Relaxed crystal structures

YFe2GaGe (I4mm), relaxed in revTPSS:
{"group": "I4mm", "cell": {"a": 3.803, "c": 10.936}, "sites": [["Y", "2a", 0, 0, 0], ["Fe", "4b", 0, 0.5, 0.2477], ["Ga", "2a", 0, 0, 0.3828], ["Ge", "2a", 0, 0, 0.6142]]}

Fe4Ga3Ge (Im-3m), relaxed in revTPSS:
{"group": "Im-3m", "cell": {"a": 5.686}, "sites": [["Ge", "2a", 0, 0, 0], ["Ga", "6b", 0, 0.5, 0.5], ["Fe", "8c", 0.25, 0.25, 0.25]]}

FeCo2Ga2Ge (Cmmm), relaxed in revTPSS:
{"group": "Cmmm", "cell": {"a": 4.995, "b": 8.179, "c": 4.062}, "sites": [["Ge", "2a", 0, 0, 0], ["Fe", "2b", 0.5, 0, 0], ["Co", "4e", 0.25, 0.25, 0], ["Ga", "4j", 0, 0.3236, 0.5]]}
